Relaxed structures: Cmcm La3TaO7(110) on F-43m BeTe(111)A

2 cells of La3TaO7(110) on 8 of BeTe(111)A, with [001] along [10-1]; the film is strained by +3.0% and +2.6% in the plane and −2.2% along its normal. The learned potential PET-MAD placed the film on the substrate, for up to three pairs of terminations. DFT then relaxed up to 6 Å on each side of the interface, with the rest of the substrate held and the rest of the film rigid, and the same atoms of each slab alone.

The interface (56 Be, 36 La, 84 O, 12 Ta and 56 Te atoms), relaxed in r2SCAN+rVV10:
244
Lattice="7.983 0 0 0 13.827 0 0 0 53.76" pbc="T T F"
Te 4.028 2.328 7.129
Te 7.972 2.318 7.147
Te 6.005 5.742 7.119
Te 1.993 5.752 7.117
Te 0.037 9.242 7.129
Te 3.98 9.232 7.147
Te 2.013 12.655 7.119
Te 5.984 12.665 7.117
Be 2.006 1.159 7.491
Be 5.997 8.073 7.491
Be 2.009 3.569 8.116
Be 3.879 6.846 8.116
Be 0.112 6.87 8.111
Be 6.001 10.483 8.116
Be 4.104 13.783 8.111
Be 7.87 13.759 8.116
Be 5.966 3.492 8.273
Be 1.975 10.405 8.273
Te 3.991 0 10.57
Te 1.998 3.458 10.573
Te 5.99 3.457 10.63
Te 0 6.913 10.57
Te 3.993 6.896 10.578
Te 1.998 10.37 10.63
Te 5.99 10.372 10.573
Te 0.002 13.809 10.578
Be 1.996 1.152 11.385
Be 5.987 1.152 11.385
Be 0 4.609 11.385
Be 3.991 4.609 11.385
Be 1.996 8.066 11.385
Be 5.987 8.066 11.385
Be 0 11.522 11.385
Be 3.991 11.522 11.385
Te 1.996 1.152 13.83
Te 5.987 1.152 13.83
Te 0 4.609 13.83
Te 3.991 4.609 13.83
Te 1.996 8.066 13.83
Te 5.987 8.066 13.83
Te 0 11.522 13.83
Te 3.991 11.522 13.83
Be 0 2.304 14.644
Be 3.991 2.304 14.644
Be 1.996 5.761 14.644
Be 5.987 5.761 14.644
Be 0 9.218 14.644
Be 3.991 9.218 14.644
Be 1.996 12.675 14.644
Be 5.987 12.675 14.644
Te 0 2.304 17.089
Te 3.991 2.304 17.089
Te 1.996 5.761 17.089
Te 5.987 5.761 17.089
Te 0 9.218 17.089
Te 3.991 9.218 17.089
Te 1.996 12.675 17.089
Te 5.987 12.675 17.089
Be 0 0 17.903
Be 3.991 0 17.903
Be 1.996 3.457 17.903
Be 5.987 3.457 17.903
Be 0 6.913 17.903
Be 3.991 6.913 17.903
Be 1.996 10.37 17.903
Be 5.987 10.37 17.903
Te 0 0 20.348
Te 3.991 0 20.348
Te 1.996 3.457 20.348
Te 5.987 3.457 20.348
Te 0 6.913 20.348
Te 3.991 6.913 20.348
Te 1.996 10.37 20.348
Te 5.987 10.37 20.348
Be 1.996 1.152 21.163
Be 5.987 1.152 21.163
Be 0 4.609 21.163
Be 3.991 4.609 21.163
Be 1.996 8.066 21.163
Be 5.987 8.066 21.163
Be 0 11.522 21.163
Be 3.991 11.522 21.163
Te 1.99 1.154 23.581
Te 5.995 1.162 23.574
Te 0.006 4.617 23.598
Te 4.01 4.642 23.622
Te 2.002 8.073 23.626
Te 5.985 8.054 23.624
Te 3.983 11.505 23.588
Te 7.98 11.493 23.596
Be 5.983 12.672 24.308
Be 3.996 2.332 24.352
Be 7.982 2.328 24.399
Be 1.985 5.768 24.437
Be 7.972 9.185 24.449
Be 1.986 12.66 24.401
Be 6.03 5.766 24.473
Be 4.008 9.219 24.48
Be 3.797 13.793 26.7
Te 0.028 2.186 26.807
Te 4.01 2.288 26.769
Te 2.068 5.693 26.842
Te 1.767 12.652 26.817
Te 5.972 12.703 26.774
Te 7.949 9.131 26.918
Te 4.021 9.163 26.891
Te 6.162 5.792 26.98
Be 1.86 3.278 27.817
Be 1.921 10.113 27.826
Be 6.031 10.45 27.77
Be 6.538 3.646 27.956
Be 0.351 6.606 28.196
La 3.968 4.754 29.125
La 3.802 11.814 29.126
La 6.357 0.927 29.238
O 2.151 3.401 29.303
O 2.092 10.34 29.316
O 5.84 10.443 29.335
O 6.066 3.341 29.385
La 6.013 8.038 29.448
O 0.144 6.819 29.687
O 4.213 0.153 29.938
O 4.075 6.938 29.893
O 0.35 0.421 30.138
La 2.023 9.74 31.535
O 3.86 11.763 31.536
La 1.998 2.779 31.555
O 3.845 4.81 31.569
O 6.127 6.355 31.551
O 6.188 13.32 31.608
O 7.749 8.717 31.666
O 0.454 4.8 31.821
Ta 0.089 6.677 31.756
La 6.185 10.697 31.801
La 6.194 3.671 31.866
Ta 4.069 6.784 31.86
O 4.456 8.723 31.908
O 0.469 11.743 31.906
Ta 0.123 13.648 31.927
Ta 4.133 13.764 31.899
O 2.122 7.099 32.023
O 4.406 1.858 32.142
O 2.197 0.162 32.186
O 7.834 1.89 32.296
O 7.927 6.735 33.701
O 4.311 6.599 33.785
O 2.142 10.046 33.848
O 4.382 13.439 33.802
O 2.168 3.206 33.864
O 7.95 13.568 33.906
O 6.086 3.507 34.128
O 6.126 10.348 34.069
La 2.122 5.549 34.392
La 2.122 12.462 34.392
La 0.131 2.089 34.826
La 4.121 2.083 34.822
La 0.131 9.002 34.826
La 4.121 8.996 34.822
La 6.117 5.533 35.255
La 6.117 12.446 35.255
O 2.129 0.746 35.452
O 2.129 7.66 35.452
O 6.127 0.944 35.736
O 6.127 7.858 35.736
O 0.353 4.595 35.939
O 3.881 4.586 35.941
O 0.353 11.509 35.939
O 3.881 11.499 35.941
O 0.371 2.285 37.507
O 3.909 2.279 37.512
O 6.117 4.02 37.528
O 0.371 9.199 37.507
O 3.909 9.192 37.512
O 6.117 10.934 37.528
La 2.127 0.357 37.736
La 2.127 7.27 37.736
Ta 0.131 4.246 37.876
Ta 4.122 4.245 37.876
Ta 0.131 11.16 37.876
Ta 4.122 11.158 37.876
La 6.121 1.219 38.017
La 6.121 8.133 38.017
O 2.124 4.486 38.22
O 4.339 6.211 38.235
O 7.874 6.206 38.24
O 2.124 11.399 38.22
O 4.339 13.125 38.235
O 7.874 13.119 38.24
O 4.357 3.905 39.812
O 7.887 3.887 39.81
O 4.357 10.819 39.812
O 7.887 10.8 39.81
O 2.123 0.632 40.019
O 2.123 7.546 40.019
O 6.116 0.829 40.301
O 6.116 7.743 40.301
La 2.122 2.955 40.5
La 2.122 9.868 40.5
La 0.131 6.408 40.934
La 4.121 6.402 40.93
La 0.131 13.322 40.934
La 4.121 13.316 40.93
La 6.117 2.939 41.363
La 6.117 9.852 41.363
O 2.129 5.066 41.559
O 2.129 11.979 41.559
O 6.174 5.33 41.888
O 6.174 12.243 41.888
O 3.978 1.728 41.952
O 0.325 1.959 41.983
O 3.978 8.642 41.952
O 0.325 8.873 41.983
O 6.168 1.388 43.706
O 0.483 6.689 43.747
O 6.168 8.301 43.706
O 0.483 13.602 43.747
O 4.475 3.715 43.77
O 4.475 10.628 43.77
Ta 0.177 1.698 43.902
Ta 4.219 1.828 43.944
La 2.172 4.676 43.86
Ta 0.177 8.612 43.902
Ta 4.219 8.742 43.944
La 2.172 11.59 43.86
O 3.709 6.658 44.011
O 3.709 13.572 44.011
O 2.171 2.112 44.074
O 2.171 9.025 44.074
O 7.845 3.661 44.236
La 6.03 5.647 44.234
O 7.845 10.574 44.236
La 6.03 12.561 44.234
O 4.183 1.657 45.835
O 4.183 8.57 45.835
O 0.29 1.537 45.918
O 0.29 8.45 45.918
La 2.313 0.397 46.039
La 2.313 7.31 46.039
O 1.763 5.104 46.18
O 1.763 12.017 46.18
O 6.333 5.059 46.365
O 6.333 11.973 46.365
La 7.924 3.793 46.672
La 7.924 10.707 46.672

The strained slab of Cmcm La3TaO7(110) alone (36 La, 84 O and 12 Ta atoms), relaxed in r2SCAN+rVV10:
132
Lattice="7.983 0 0 0 13.827 0 0 0 30.72" pbc="T T F"
La 3.919 4.694 6.551
La 3.919 11.607 6.551
O 2.316 3.421 6.845
O 2.316 10.335 6.845
O 5.76 3.38 7.023
O 5.76 10.293 7.023
La 6.261 1.175 7.184
La 6.261 8.088 7.183
O 4.267 0.014 7.303
O 4.267 6.928 7.303
O 0.187 6.9 7.413
O 0.187 13.814 7.413
La 2.044 2.845 8.997
O 3.851 4.822 8.975
La 2.044 9.758 8.997
O 3.851 11.735 8.975
O 6.164 6.383 9.151
O 6.164 13.296 9.151
O 7.731 1.841 9.302
La 6.176 3.826 9.347
Ta 0.197 6.685 9.306
Ta 4.137 6.793 9.328
O 7.731 8.754 9.302
La 6.176 10.739 9.347
Ta 0.197 13.598 9.306
Ta 4.137 13.706 9.328
O 4.489 1.791 9.427
O 4.489 8.705 9.427
O 2.179 0.195 9.531
O 0.493 4.794 9.461
O 2.179 7.109 9.531
O 0.493 11.708 9.461
O 4.32 6.536 11.242
O 4.32 13.449 11.242
O 2.185 3.159 11.347
O 7.967 6.752 11.305
O 2.185 10.072 11.347
O 7.966 13.665 11.305
O 6.094 3.452 11.619
O 6.094 10.365 11.619
La 2.119 5.548 11.876
La 2.119 12.462 11.876
La 0.129 2.088 12.31
La 4.119 2.082 12.306
La 0.129 9.002 12.31
La 4.119 8.996 12.306
La 6.115 5.532 12.739
La 6.115 12.446 12.739
O 2.127 0.746 12.935
O 2.127 7.659 12.935
O 6.125 0.944 13.22
O 6.125 7.857 13.22
O 0.351 4.595 13.423
O 3.878 4.585 13.424
O 0.351 11.508 13.423
O 3.878 11.499 13.424
O 0.368 2.285 14.991
O 3.906 2.278 14.996
O 6.115 4.019 15.012
O 0.368 9.198 14.991
O 3.906 9.192 14.996
O 6.115 10.933 15.012
La 2.124 0.356 15.22
La 2.124 7.27 15.22
Ta 0.128 4.246 15.36
Ta 4.12 4.244 15.36
Ta 0.128 11.159 15.36
Ta 4.12 11.158 15.36
La 6.119 1.218 15.501
La 6.119 8.132 15.501
O 2.122 4.486 15.704
O 4.337 6.21 15.718
O 7.871 6.205 15.724
O 2.122 11.399 15.704
O 4.337 13.124 15.718
O 7.871 13.118 15.724
O 4.354 3.905 17.296
O 7.884 3.886 17.294
O 4.354 10.818 17.296
O 7.884 10.8 17.294
O 2.12 0.632 17.502
O 2.12 7.545 17.502
O 6.114 0.829 17.785
O 6.114 7.742 17.785
La 2.119 2.954 17.984
La 2.119 9.868 17.984
La 0.129 6.408 18.418
La 4.119 6.401 18.413
La 0.129 13.321 18.418
La 4.119 13.315 18.413
La 6.115 2.938 18.847
La 6.115 9.852 18.847
O 2.127 5.065 19.043
O 2.127 11.978 19.043
O 3.976 1.728 19.436
O 6.172 5.329 19.372
O 3.976 8.641 19.436
O 6.172 12.243 19.372
O 0.322 1.959 19.466
O 0.322 8.872 19.466
O 6.166 1.387 21.19
O 0.481 6.688 21.23
O 6.166 8.301 21.19
O 0.481 13.601 21.23
O 4.473 3.714 21.254
La 2.17 4.676 21.344
O 4.473 10.628 21.254
La 2.17 11.589 21.344
Ta 0.175 1.698 21.386
Ta 4.217 1.827 21.427
Ta 0.175 8.611 21.386
Ta 4.217 8.741 21.427
O 3.707 6.658 21.495
O 3.707 13.571 21.495
O 2.169 2.111 21.557
O 2.169 9.025 21.557
O 7.843 3.66 21.72
La 6.028 5.646 21.718
O 7.843 10.573 21.72
La 6.028 12.56 21.718
O 4.181 1.656 23.318
O 4.181 8.569 23.318
O 0.288 1.536 23.402
O 0.288 8.45 23.402
La 2.311 0.396 23.523
La 2.311 7.31 23.523
O 1.761 5.103 23.664
O 1.761 12.017 23.664
O 6.331 5.059 23.849
O 6.331 11.972 23.849
La 7.922 3.792 24.156
La 7.922 10.706 24.156

The interface (56 Be, 36 La, 84 O, 12 Ta and 56 Te atoms), relaxed in r2SCAN+rVV10:
244
Lattice="7.983 0 0 0 13.827 0 0 0 56" pbc="T T F"
Te 4.024 2.319 6.969
Te 7.959 2.319 6.961
Te 5.99 5.726 6.96
Te 0.032 9.233 6.969
Te 3.968 9.233 6.961
Te 1.999 12.64 6.96
Be 0.465 0.265 8.02
Be 3.533 0.262 8.02
Be 1.997 2.925 8.021
Be 5.993 3.457 7.967
Be 4.456 7.178 8.02
Be 7.524 7.176 8.02
Be 5.989 9.839 8.021
Be 2.001 10.37 7.967
Te 1.997 3.473 10.369
Te 5.988 3.458 10.395
Te 0.015 6.908 10.37
Te 3.979 6.907 10.368
Te 1.996 10.372 10.395
Te 5.989 10.386 10.369
Te 4.006 13.821 10.37
Te 7.971 13.821 10.368
Be 1.995 1.154 11.195
Be 5.987 1.173 11.18
Be 4.008 4.602 11.181
Be 7.966 4.602 11.18
Be 1.996 8.087 11.18
Be 5.987 8.067 11.195
Be 0.016 11.516 11.181
Be 3.974 11.515 11.18
Te 1.996 1.152 13.625
Te 5.987 1.152 13.625
Te 0 4.609 13.625
Te 3.991 4.609 13.625
Te 1.996 8.066 13.625
Te 5.987 8.066 13.625
Te 0 11.522 13.625
Te 3.991 11.522 13.625
Be 0 2.304 14.44
Be 3.991 2.304 14.44
Be 1.996 5.761 14.44
Be 5.987 5.761 14.44
Be 0 9.218 14.44
Be 3.991 9.218 14.44
Be 1.996 12.675 14.44
Be 5.987 12.675 14.44
Te 0 2.304 16.884
Te 3.991 2.304 16.884
Te 1.996 5.761 16.884
Te 5.987 5.761 16.884
Te 0 9.218 16.884
Te 3.991 9.218 16.884
Te 1.996 12.675 16.884
Te 5.987 12.675 16.884
Be 0 0 17.699
Be 3.991 0 17.699
Be 1.996 3.457 17.699
Be 5.987 3.457 17.699
Be 0 6.913 17.699
Be 3.991 6.913 17.699
Be 1.996 10.37 17.699
Be 5.987 10.37 17.699
Te 0 0 20.144
Te 3.991 0 20.144
Te 1.996 3.457 20.144
Te 5.987 3.457 20.144
Te 0 6.913 20.144
Te 3.991 6.913 20.144
Te 1.996 10.37 20.144
Te 5.987 10.37 20.144
Be 1.996 1.152 20.958
Be 5.987 1.152 20.958
Be 0 4.609 20.958
Be 3.991 4.609 20.958
Be 1.996 8.066 20.958
Be 5.987 8.066 20.958
Be 0 11.522 20.958
Be 3.991 11.522 20.958
Te 1.996 1.152 23.403
Te 5.987 1.152 23.403
Te 0 4.609 23.403
Te 3.991 4.609 23.403
Te 1.996 8.066 23.403
Te 5.987 8.066 23.403
Te 0 11.522 23.403
Te 3.991 11.522 23.403
Be 2.001 5.751 24.09
Be 3.991 2.303 24.177
Be 6.01 5.773 24.225
Be 3.961 9.224 24.216
Be 2.01 12.667 24.24
Be 5.999 12.667 24.241
Be 7.971 2.294 24.284
Be 7.975 9.237 24.251
Te 2.033 5.699 26.51
Te 4.03 2.327 26.645
Te 6.142 5.751 26.718
Te 3.881 9.167 26.711
Te 7.805 9.274 26.701
Te 2.066 12.537 26.651
Te 6.088 12.739 26.696
Te 7.919 2.251 26.802
Be 4.099 6.856 26.841
Be 3.984 13.81 26.81
Be 1.957 3.366 26.869
Be 0.146 6.988 27.511
Be 0.28 13.765 27.713
Be 5.928 3.581 27.808
Be 5.701 10.614 27.822
Be 1.795 8.916 27.911
O 5.574 3.672 29.219
O 5.368 10.673 29.23
Te 1.255 7.396 29.629
Te 0.576 13.351 29.98
La 3.992 5.07 30.434
La 3.713 11.996 30.45
La 6.031 1.978 30.782
La 5.954 9.039 30.798
O 5.355 6.741 30.987
O 5.054 13.659 31.046
O 3.894 2.954 31.359
O 3.801 9.854 31.397
O 7.974 2.868 31.512
O 7.925 9.803 31.548
O 3.491 5.213 32.764
O 3.434 12.082 32.881
O 5.828 3.665 33.034
La 1.681 0.315 33.093
La 1.712 7.209 33.124
O 5.8 10.543 33.067
Ta 3.757 3.219 33.314
Ta 7.755 3.346 33.326
O 0.158 5.247 33.323
La 5.824 6.342 33.342
La 5.803 13.229 33.31
Ta 3.745 10.131 33.354
Ta 7.756 10.24 33.376
O 0.14 12.132 33.427
O 7.495 1.247 33.614
O 4.015 1.315 33.648
O 1.838 2.98 33.61
O 7.518 8.141 33.656
O 4.009 8.194 33.652
O 1.816 9.851 33.651
O 4.018 3.652 35.194
O 3.999 10.492 35.249
O 7.598 3.39 35.328
O 1.826 6.878 35.305
O 1.815 13.814 35.304
O 7.577 10.278 35.371
O 5.731 6.599 35.611
O 5.713 13.506 35.584
La 1.764 4.513 35.874
La 1.764 11.426 35.874
La 3.763 1.065 36.304
La 7.756 1.059 36.308
La 3.763 7.979 36.304
La 7.756 7.973 36.308
La 5.759 4.529 36.737
La 5.759 11.442 36.737
O 1.771 2.402 36.933
O 1.771 9.315 36.933
O 5.769 2.204 37.218
O 5.769 9.117 37.218
O 3.523 5.476 37.422
O 7.978 5.466 37.421
O 3.523 12.389 37.422
O 7.978 12.38 37.421
O 0.013 0.863 38.989
O 3.55 0.869 38.994
O 5.759 6.042 39.009
O 0.013 7.776 38.989
O 3.55 7.783 38.994
O 5.759 12.955 39.009
La 1.769 2.791 39.218
La 1.769 9.705 39.218
Ta 3.764 5.817 39.357
Ta 7.756 5.815 39.358
Ta 3.764 12.73 39.357
Ta 7.756 12.729 39.358
La 5.763 1.929 39.498
La 5.763 8.842 39.498
O 3.981 3.85 39.716
O 7.516 3.856 39.722
O 1.766 5.575 39.701
O 3.981 10.764 39.716
O 7.516 10.77 39.722
O 1.766 12.489 39.701
O 3.999 6.156 41.293
O 7.529 6.175 41.292
O 3.999 13.07 41.293
O 7.529 13.088 41.292
O 1.764 2.516 41.5
O 1.764 9.429 41.5
O 5.758 2.319 41.783
O 5.758 9.232 41.783
La 1.764 0.193 41.981
La 1.764 7.107 41.981
La 3.763 3.659 42.411
La 7.756 3.653 42.415
La 3.763 10.573 42.411
La 7.756 10.567 42.415
La 5.759 0.209 42.844
La 5.759 7.123 42.844
O 1.771 4.996 43.041
O 1.771 11.909 43.041
O 3.568 1.243 43.436
O 5.801 4.763 43.436
O 3.568 8.156 43.436
O 5.801 11.677 43.436
O 0.021 1.133 43.452
O 0.021 8.047 43.452
O 3.576 3.522 44.929
O 3.576 10.436 44.929
O 5.803 1.74 45.035
O 7.971 3.432 44.981
O 5.803 8.653 45.035
O 7.971 10.346 44.981
Ta 3.784 1.406 45.409
Ta 7.751 1.481 45.359
La 1.826 5.22 45.373
Ta 3.784 8.32 45.409
Ta 7.751 8.394 45.359
La 1.826 12.133 45.373
La 5.712 4.37 45.582
O 4.127 6.428 45.594
La 5.712 11.284 45.582
O 4.127 13.342 45.594
O 1.815 1.161 45.748
O 1.815 8.074 45.748
O 7.479 6.439 45.782
O 7.479 13.353 45.782
O 3.987 2.128 47.162
O 3.987 9.042 47.162
O 7.66 1.821 47.276
O 7.66 8.735 47.276
O 1.193 4.787 47.63
O 1.193 11.701 47.63
La 1.855 2.515 47.993
La 1.855 9.429 47.993
La 7.873 6.538 48.27
La 7.873 13.451 48.27
O 1.326 0.767 49.235
O 1.326 7.681 49.235

The strained slab of Cmcm La3TaO7(110) alone (36 La, 84 O and 12 Ta atoms), relaxed in r2SCAN+rVV10:
132
Lattice="7.983 0 0 0 13.827 0 0 0 33.6" pbc="T T F"
O 5.336 3.909 6.887
O 5.337 10.822 6.887
La 3.88 5.041 7.865
La 3.88 11.955 7.865
La 5.86 2.147 8.153
La 5.86 9.06 8.153
O 5.212 6.798 8.478
O 5.212 13.711 8.478
O 3.698 2.872 8.854
O 3.698 9.785 8.854
O 0.01 2.482 9.012
O 0.01 9.395 9.013
O 3.519 5.155 10.338
O 3.518 12.068 10.338
O 5.824 3.523 10.397
O 5.824 10.437 10.397
La 1.707 0.295 10.582
O 0.146 5.151 10.552
La 1.707 7.208 10.582
O 0.146 12.064 10.552
Ta 7.768 3.258 10.749
Ta 7.768 10.172 10.75
Ta 3.755 3.188 10.787
La 5.816 6.33 10.754
Ta 3.755 10.102 10.788
La 5.816 13.244 10.754
O 3.989 1.249 11.137
O 1.828 2.946 11.108
O 3.989 8.163 11.137
O 1.828 9.86 11.108
O 7.574 1.157 11.25
O 7.574 8.07 11.251
O 7.579 3.423 12.718
O 4.032 3.546 12.687
O 1.822 6.822 12.731
O 7.579 10.337 12.718
O 4.032 10.46 12.687
O 1.822 13.735 12.732
O 5.731 6.543 13.036
O 5.731 13.456 13.036
La 1.782 4.465 13.317
La 1.782 11.378 13.317
La 3.781 1.018 13.747
La 3.781 7.931 13.747
La 7.775 1.012 13.751
La 7.775 7.925 13.751
La 5.777 4.481 14.18
La 5.777 11.395 14.18
O 1.789 2.354 14.376
O 1.789 9.268 14.376
O 5.787 2.156 14.661
O 5.787 9.069 14.661
O 0.013 5.419 14.864
O 3.541 5.428 14.865
O 0.013 12.332 14.864
O 3.541 12.341 14.865
O 0.031 0.815 16.432
O 3.569 0.822 16.437
O 0.031 7.728 16.432
O 3.569 7.735 16.437
O 5.778 5.994 16.453
O 5.778 12.907 16.453
La 1.787 2.744 16.661
La 1.787 9.657 16.661
Ta 3.782 5.769 16.801
Ta 7.774 5.768 16.801
Ta 3.782 12.682 16.801
Ta 7.774 12.681 16.801
La 5.781 1.881 16.942
La 5.781 8.795 16.942
O 1.785 5.528 17.145
O 1.785 12.441 17.145
O 4 3.803 17.159
O 7.534 3.808 17.165
O 4 10.716 17.159
O 7.534 10.722 17.165
O 4.017 6.108 18.737
O 7.547 6.127 18.735
O 4.017 13.022 18.737
O 7.547 13.04 18.735
O 1.783 2.468 18.943
O 1.783 9.381 18.943
O 5.777 2.271 19.226
O 5.777 9.184 19.226
La 1.782 0.146 19.425
La 1.782 7.059 19.425
La 3.781 3.612 19.855
La 7.775 3.606 19.859
La 3.781 10.525 19.855
La 7.775 10.519 19.859
La 5.777 0.162 20.288
La 5.777 7.075 20.288
O 1.789 4.948 20.484
O 1.789 11.862 20.484
O 0.039 1.085 20.895
O 3.586 1.195 20.88
O 5.819 4.716 20.879
O 0.039 7.999 20.895
O 3.586 8.109 20.88
O 5.819 11.629 20.879
O 0.007 3.384 22.425
O 3.594 3.475 22.372
O 0.007 10.298 22.425
O 3.594 10.388 22.372
O 5.822 1.692 22.478
O 5.822 8.606 22.478
Ta 7.769 1.433 22.802
La 1.844 5.172 22.816
Ta 7.769 8.347 22.802
La 1.844 12.085 22.816
Ta 3.802 1.359 22.853
Ta 3.802 8.272 22.853
La 5.731 4.322 23.025
O 4.146 6.38 23.038
La 5.731 11.236 23.025
O 4.146 13.294 23.038
O 1.833 1.113 23.191
O 7.497 6.391 23.225
O 1.833 8.027 23.191
O 7.497 13.305 23.225
O 4.005 2.08 24.605
O 4.005 8.994 24.605
O 7.679 1.774 24.719
O 7.679 8.687 24.719
O 1.211 4.74 25.073
O 1.211 11.653 25.073
La 1.874 2.468 25.436
La 1.874 9.381 25.436
La 7.891 6.49 25.713
La 7.891 13.403 25.713
O 1.345 0.719 26.679
O 1.345 7.633 26.679

The interface (56 Be, 36 La, 84 O, 12 Ta and 56 Te atoms), relaxed in r2SCAN+rVV10:
244
Lattice="7.983 0 0 0 13.827 0 0 0 56" pbc="T T F"
Te 4.024 2.319 6.548
Te 7.959 2.319 6.54
Te 5.99 5.726 6.539
Te 0.032 9.233 6.548
Te 3.968 9.233 6.54
Te 1.999 12.64 6.539
Be 5.993 3.457 7.546
Be 2.001 10.37 7.546
Be 0.465 0.265 7.599
Be 3.533 0.262 7.599
Be 1.997 2.925 7.6
Be 4.456 7.178 7.599
Be 7.524 7.176 7.599
Be 5.989 9.839 7.6
Te 1.997 3.473 9.948
Te 0.015 6.908 9.949
Te 3.979 6.907 9.947
Te 5.989 10.386 9.948
Te 4.006 13.821 9.949
Te 7.971 13.821 9.947
Te 5.988 3.458 9.974
Te 1.996 10.372 9.974
Be 1.995 1.154 10.774
Be 5.987 1.173 10.759
Be 4.008 4.602 10.76
Be 7.966 4.602 10.759
Be 1.996 8.087 10.759
Be 5.987 8.067 10.774
Be 0.016 11.516 10.76
Be 3.974 11.515 10.759
Te 1.996 1.152 13.204
Te 5.987 1.152 13.204
Te 0 4.609 13.204
Te 3.991 4.609 13.204
Te 1.996 8.066 13.204
Te 5.987 8.066 13.204
Te 0 11.522 13.204
Te 3.991 11.522 13.204
Be 0 2.304 14.019
Be 3.991 2.304 14.019
Be 1.996 5.761 14.019
Be 5.987 5.761 14.019
Be 0 9.218 14.019
Be 3.991 9.218 14.019
Be 1.996 12.675 14.019
Be 5.987 12.675 14.019
Te 0 2.304 16.463
Te 3.991 2.304 16.463
Te 1.996 5.761 16.463
Te 5.987 5.761 16.463
Te 0 9.218 16.463
Te 3.991 9.218 16.463
Te 1.996 12.675 16.463
Te 5.987 12.675 16.463
Be 0 0 17.278
Be 3.991 0 17.278
Be 1.996 3.457 17.278
Be 5.987 3.457 17.278
Be 0 6.913 17.278
Be 3.991 6.913 17.278
Be 1.996 10.37 17.278
Be 5.987 10.37 17.278
Te 0 0 19.723
Te 3.991 0 19.723
Te 1.996 3.457 19.723
Te 5.987 3.457 19.723
Te 0 6.913 19.723
Te 3.991 6.913 19.723
Te 1.996 10.37 19.723
Te 5.987 10.37 19.723
Be 1.996 1.152 20.537
Be 5.987 1.152 20.537
Be 0 4.609 20.537
Be 3.991 4.609 20.537
Be 1.996 8.066 20.537
Be 5.987 8.066 20.537
Be 0 11.522 20.537
Be 3.991 11.522 20.537
Te 1.996 1.152 22.982
Te 5.987 1.152 22.982
Te 0 4.609 22.982
Te 3.991 4.609 22.982
Te 1.996 8.066 22.982
Te 5.987 8.066 22.982
Te 0 11.522 22.982
Te 3.991 11.522 22.982
Be 5.986 12.665 23.625
Be 5.987 5.757 23.704
Be 0.008 2.292 23.821
Be 3.988 2.298 23.806
Be 0.009 9.222 23.793
Be 3.988 9.22 23.797
Be 2.012 5.779 23.858
Be 1.996 12.718 23.958
Te 5.951 12.612 25.978
Te 5.988 5.787 26.118
Te 3.95 9.222 26.235
Te 0.004 2.275 26.314
Te 3.99 2.31 26.256
Te 0.07 9.267 26.308
Te 2.104 5.838 26.375
Be 6 3.474 26.498
Be 5.968 10.325 26.488
Te 1.968 12.87 26.536
Be 0.012 6.912 26.587
Be 4.317 0.062 27.216
Be 2.011 3.564 27.329
Be 4.261 7.041 27.34
Be 7.554 13.816 27.259
Be 2.136 10.606 27.382
O 2.089 3.499 28.778
O 2.187 10.446 28.823
Te 5.882 0.109 29.203
Te 5.214 7.231 29.474
La 1.399 1.574 29.971
La 1.431 8.507 29.976
La 3.21 4.732 30.456
La 3.401 11.602 30.463
O 1.776 6.389 30.737
O 2.051 13.34 30.694
O 3.058 2.534 31.342
O 3.028 9.488 31.374
O 0.073 2.078 31.618
O 0.071 9.016 31.612
O 3.405 4.804 32.809
O 3.422 11.727 32.822
O 5.572 10.076 32.948
O 5.581 3.148 32.964
La 1.454 6.78 33.096
O 7.831 11.68 33.136
La 1.499 13.663 33.076
O 7.826 4.758 33.163
Ta 3.545 2.781 33.287
Ta 7.456 2.857 33.31
La 5.628 6.046 33.274
Ta 3.538 9.694 33.309
Ta 7.444 9.779 33.298
La 5.65 12.975 33.3
O 3.82 0.853 33.564
O 3.808 7.775 33.571
O 1.636 2.617 33.722
O 1.628 9.533 33.74
O 7.323 0.776 33.79
O 7.299 7.704 33.786
O 3.814 3.118 35.192
O 3.813 10.038 35.205
O 7.348 2.986 35.264
O 1.625 6.399 35.334
O 7.339 9.92 35.255
O 1.64 13.311 35.314
O 5.521 6.105 35.48
O 5.53 13.025 35.492
La 1.567 4.043 35.84
La 1.567 10.956 35.84
La 3.566 0.596 36.269
La 7.56 0.59 36.274
La 3.566 7.509 36.269
La 7.56 7.503 36.274
La 5.562 4.059 36.703
La 5.562 10.973 36.703
O 1.574 1.932 36.899
O 1.574 8.846 36.899
O 5.572 1.734 37.183
O 5.572 8.648 37.183
O 3.326 5.006 37.388
O 7.781 4.997 37.387
O 3.326 11.919 37.388
O 7.781 11.91 37.387
O 3.354 0.399 38.96
O 7.799 0.393 38.955
O 5.562 5.572 38.975
O 3.354 7.313 38.96
O 7.799 7.306 38.955
O 5.562 12.485 38.975
La 1.572 2.321 39.184
La 1.572 9.235 39.184
Ta 3.567 5.347 39.323
Ta 7.559 5.346 39.324
Ta 3.567 12.26 39.323
Ta 7.559 12.259 39.324
La 5.566 1.459 39.464
La 5.566 8.373 39.464
O 3.784 3.381 39.682
O 7.319 3.386 39.688
O 1.569 5.106 39.667
O 3.784 10.294 39.682
O 7.319 10.3 39.688
O 1.569 12.019 39.667
O 3.802 5.686 41.259
O 7.332 5.705 41.258
O 3.802 12.6 41.259
O 7.332 12.618 41.258
O 1.568 2.046 41.466
O 1.568 8.959 41.466
O 5.562 1.849 41.749
O 5.562 8.762 41.749
La 1.567 6.637 41.947
La 1.567 13.55 41.947
La 3.566 3.19 42.377
La 7.56 3.184 42.381
La 3.566 10.103 42.377
La 7.56 10.097 42.381
La 5.562 6.653 42.81
La 5.562 13.567 42.81
O 1.574 4.526 43.007
O 1.574 11.44 43.007
O 5.63 4.29 43.344
O 5.63 11.204 43.344
O 7.804 0.65 43.428
O 3.368 0.776 43.39
O 7.804 7.564 43.428
O 3.368 7.689 43.39
O 5.627 1.167 44.946
O 3.301 3.002 44.884
O 5.627 8.081 44.946
O 3.301 9.916 44.884
O 7.856 2.916 45.035
O 7.856 9.829 45.035
La 1.629 4.689 45.228
La 1.629 11.602 45.228
Ta 7.544 0.972 45.343
Ta 7.544 7.886 45.343
Ta 3.469 0.91 45.353
Ta 3.469 7.824 45.353
O 3.852 5.921 45.508
O 3.852 12.834 45.508
O 1.593 0.523 45.632
La 5.496 3.956 45.595
O 1.593 7.436 45.632
La 5.496 10.87 45.595
O 7.382 5.864 45.756
O 7.382 12.778 45.756
O 3.976 1.63 47.083
O 3.976 8.544 47.083
O 7.183 1.215 47.27
O 7.183 8.128 47.27
O 6.125 4.113 47.949
O 6.125 11.027 47.949
La 7.357 5.946 48.262
La 7.357 12.86 48.262
La 5.481 1.98 48.664
La 5.481 8.894 48.664
O 6.153 0.113 49.602
O 6.153 7.027 49.602
